Relaxed surfaces of AgSb2As (P4mm)

Miller indices refer to the conventional cell with roughly a = 4.1 Å, c = 5.8 Å. A slab's termination, or an adsorbate's site, needn't be the most stable one. Unless it was free, the lattice is the bulk crystal's, which may come from another functional.

A (001) slab (2 Ag, 2 As and 4 Sb atoms), relaxed in RPBE with the first 4 atoms held:
8
Lattice="4.1491 0 0 0 4.1491 0 0 0 23.3466" pbc="T T F"
Sb 2.075 2.075 10.041
Ag 0 0 10.194
Sb 0 0 13.153
As 2.075 2.075 13.305
As 2.075 2.075 7.345
Sb 0 0 7.418
Sb 2.075 2.075 16.006
Ag 0 0 16.093

A (001) slab (2 Ag, 2 As and 4 Sb atoms), relaxed in RPBE with the first 4 atoms held:
8
Lattice="4.1491 0 0 0 4.1491 0 0 0 23.3466" pbc="T T F"
As 2.075 2.075 6.095
Sb 0 0 6.168
Sb 2.075 2.075 8.791
Ag 0 0 8.944
Sb 0 0 11.798
As 2.075 2.075 12.222
Ag 0 0 14.836
Sb 2.075 2.075 14.897

A (001) slab (2 Ag, 2 As and 4 Sb atoms), relaxed in RPBE with the first 4 atoms held:
8
Lattice="4.1491 0 0 0 4.1491 0 0 0 23.3466" pbc="T T F"
Ag 0 0 6.003
Sb 2.075 2.075 6.091
As 2.075 2.075 8.791
Sb 0 0 8.944
Ag 0 0 11.804
Sb 2.075 2.075 12.224
Sb 0 0 14.615
As 2.075 2.075 14.909

A (001) slab with O added as an adsorbate (4 Ag, 4 As, 1 O and 8 Sb atoms), relaxed in RPBE with the first 8 atoms held:
17
Lattice="4.1491 4.1491 0 -4.1491 4.1491 0 0 0 23.3466" pbc="T T F"
As -2.075 2.075 6.095
As 2.075 2.075 6.095
Sb 0 0 6.168
Sb 0 4.149 6.168
Sb -2.075 2.075 8.791
Sb 2.075 2.075 8.791
Ag 0 0 8.944
Ag 0 4.149 8.944
Sb 0.038 4.149 11.841
Sb 4.111 4.149 11.841
As 2.075 2.16 12.21
As 2.075 6.138 12.21
Ag -4 4.149 14.792
Ag -0.149 4.149 14.792
Sb -2.075 2.116 14.898
Sb -2.075 6.182 14.898
O 2.075 4.149 15.561

A (001) slab with O added as an adsorbate (4 Ag, 4 As, 1 O and 8 Sb atoms), relaxed in RPBE with the first 8 atoms held:
17
Lattice="4.1491 4.1491 0 -4.1491 4.1491 0 0 0 23.3466" pbc="T T F"
Ag 0 0 6.003
Ag 0 4.149 6.003
Sb -2.075 2.075 6.091
Sb 2.075 2.075 6.091
As -2.075 2.075 8.791
As 2.075 2.075 8.791
Sb 0 0 8.944
Sb 0 4.149 8.944
Sb 2.075 6.094 11.758
Ag 0.089 3.991 11.876
Ag -0.089 8.14 11.876
Sb -2.075 5.989 12.604
As -2.075 2.419 14.414
Sb 0.215 3.856 14.776
Sb -0.215 8.005 14.776
As -2.075 5.948 15.286
O 2.075 5.107 15.474

A (001) slab (4 Ag, 4 As and 8 Sb atoms), relaxed in RPBE with the first 8 atoms held:
16
Lattice="4.1491 4.1491 0 -4.1491 4.1491 0 0 0 23.3466" pbc="T T F"
Ag 0 0 6.003
Ag 0 4.149 6.003
Sb -2.075 2.075 6.091
Sb 2.075 2.075 6.091
As -2.075 2.075 8.791
As 2.075 2.075 8.791
Sb 0 0 8.944
Sb 0 4.149 8.944
Ag -3.995 3.995 11.796
Ag 0.102 4.047 11.801
Sb -1.964 6.113 12.031
Sb -1.92 1.92 12.361
Sb -3.828 3.828 14.61
Sb 0.305 3.844 14.616
As -1.955 6.104 14.74
As -1.943 1.943 15.046

A (001) slab with N added as an adsorbate (4 Ag, 4 As, 1 N and 8 Sb atoms), relaxed in RPBE with the first 8 atoms held:
17
Lattice="4.1491 4.1491 0 -4.1491 4.1491 0 0 0 23.3466" pbc="T T F"
As -2.075 2.075 6.095
As 2.075 2.075 6.095
Sb 0 0 6.168
Sb 0 4.149 6.168
Sb -2.075 2.075 8.791
Sb 2.075 2.075 8.791
Ag 0 0 8.944
Ag 0 4.149 8.944
Sb 0.054 4.149 11.855
Sb 4.096 4.149 11.855
As 2.075 2.182 12.158
As 2.075 6.116 12.158
Ag -3.996 4.149 14.844
Ag -0.153 4.149 14.844
Sb 2.075 2.157 14.85
Sb 2.075 6.141 14.85
N 2.075 4.149 15.623

A (001) slab (4 Ag, 4 As and 8 Sb atoms), relaxed in RPBE with the first 8 atoms held:
16
Lattice="4.1491 4.1491 0 -4.1491 4.1491 0 0 0 23.3466" pbc="T T F"
Ag 0 0 6.003
Ag 0 4.149 6.003
Sb -2.075 2.075 6.091
Sb 2.075 2.075 6.091
As -2.075 2.075 8.791
As 2.075 2.075 8.791
Sb 0 0 8.944
Sb 0 4.149 8.944
Ag -0.01 3.964 11.8
Ag 0.01 8.113 11.8
Sb -2.075 6.036 12.15
Sb 2.075 6.021 12.25
Sb -0.001 3.699 14.604
Sb 0.001 7.848 14.604
As -2.075 6.075 14.853
As 2.075 6.069 14.947

A (001) slab with H added as an adsorbate (4 Ag, 4 As, 1 H and 8 Sb atoms), relaxed in r2SCAN with the first 8 atoms held:
17
Lattice="4.083 4.083 0 -4.083 4.083 0 0 0 23.1649" pbc="T T F"
Ag 0 0 6.017
Ag 0 4.083 6.017
Sb -2.041 2.041 6.061
Sb 2.041 2.041 6.061
As -2.041 2.041 8.731
As 2.041 2.041 8.731
Sb 0 0 8.882
Sb 0 4.083 8.882
Ag 0 3.866 11.681
Ag 0 8.132 11.757
Sb -1.952 6.006 12.127
Sb 1.952 6.006 12.127
Sb 0 3.608 14.439
As -2.028 5.968 14.775
As 2.028 5.968 14.775
Sb 0 7.744 14.967
H 0 7.774 16.695

A (001) slab with H added as an adsorbate (4 Ag, 4 As, 1 H and 8 Sb atoms), relaxed in r2SCAN with the first 8 atoms held:
17
Lattice="4.083 4.083 0 -4.083 4.083 0 0 0 23.1649" pbc="T T F"
Ag 0 0 6.017
Ag 0 4.083 6.017
Sb -2.041 2.041 6.061
Sb 2.041 2.041 6.061
As -2.041 2.041 8.731
As 2.041 2.041 8.731
Sb 0 0 8.882
Sb 0 4.083 8.882
Sb 2.041 2.041 11.534
Ag 0 0 11.7
Ag 0 4.083 11.7
Sb -2.041 2.041 12.271
Sb 0 0 14.472
Sb 0 4.083 14.472
As -2.041 2.041 14.941
As 2.041 2.041 14.859
H 2.041 2.041 16.385

A (001) slab (4 Ag, 4 As and 8 Sb atoms), relaxed in r2SCAN with the first 8 atoms held:
16
Lattice="4.083 4.083 0 -4.083 4.083 0 0 0 23.1649" pbc="T T F"
Ag 0 0 6.017
Ag 0 4.083 6.017
Sb -2.041 2.041 6.061
Sb 2.041 2.041 6.061
As -2.041 2.041 8.731
As 2.041 2.041 8.731
Sb 0 0 8.882
Sb 0 4.083 8.882
Ag 0 3.951 11.698
Ag 0 8.035 11.698
Sb -2.042 5.982 12.031
Sb 2.042 5.982 12.031
Sb 0 3.73 14.458
Sb 0 7.814 14.457
As -2.042 6.061 14.693
As 2.042 6.061 14.693

A (001) slab (4 Ag, 4 As and 8 Sb atoms), relaxed in HSE06+D4 with the first 8 atoms held:
16
Lattice="4.083 4.083 0 -4.083 4.083 0 0 0 23.1649" pbc="T T F"
Ag 0 0 6.017
Ag 0 4.083 6.017
Sb -2.041 2.041 6.061
Sb 2.041 2.041 6.061
As -2.041 2.041 8.731
As 2.041 2.041 8.731
Sb 0 0 8.882
Sb 0 4.083 8.882
Ag 0 3.792 11.612
Ag 0 7.876 11.612
Sb -2.042 5.828 11.973
Sb 2.042 5.828 11.973
Sb 0 3.44 14.325
Sb 0 7.523 14.323
As -2.042 5.785 14.612
As 2.042 5.785 14.612

A (001) slab with H added as an adsorbate (4 Ag, 4 As, 1 H and 8 Sb atoms), relaxed in HSE06+D4 with the first 8 atoms held:
17
Lattice="4.083 4.083 0 -4.083 4.083 0 0 0 23.1649" pbc="T T F"
Ag 0 0 6.017
Ag 0 4.083 6.017
Sb -2.041 2.041 6.061
Sb 2.041 2.041 6.061
As -2.041 2.041 8.731
As 2.041 2.041 8.731
Sb 0 0 8.882
Sb 0 4.083 8.882
Ag 0 3.788 11.609
Ag 0 7.994 11.71
Sb -1.986 5.896 12.015
Sb 1.986 5.896 12.015
Sb 0 3.465 14.318
As -2.041 5.81 14.641
As 2.041 5.81 14.641
Sb 0 7.586 14.834
H 0 7.63 16.559
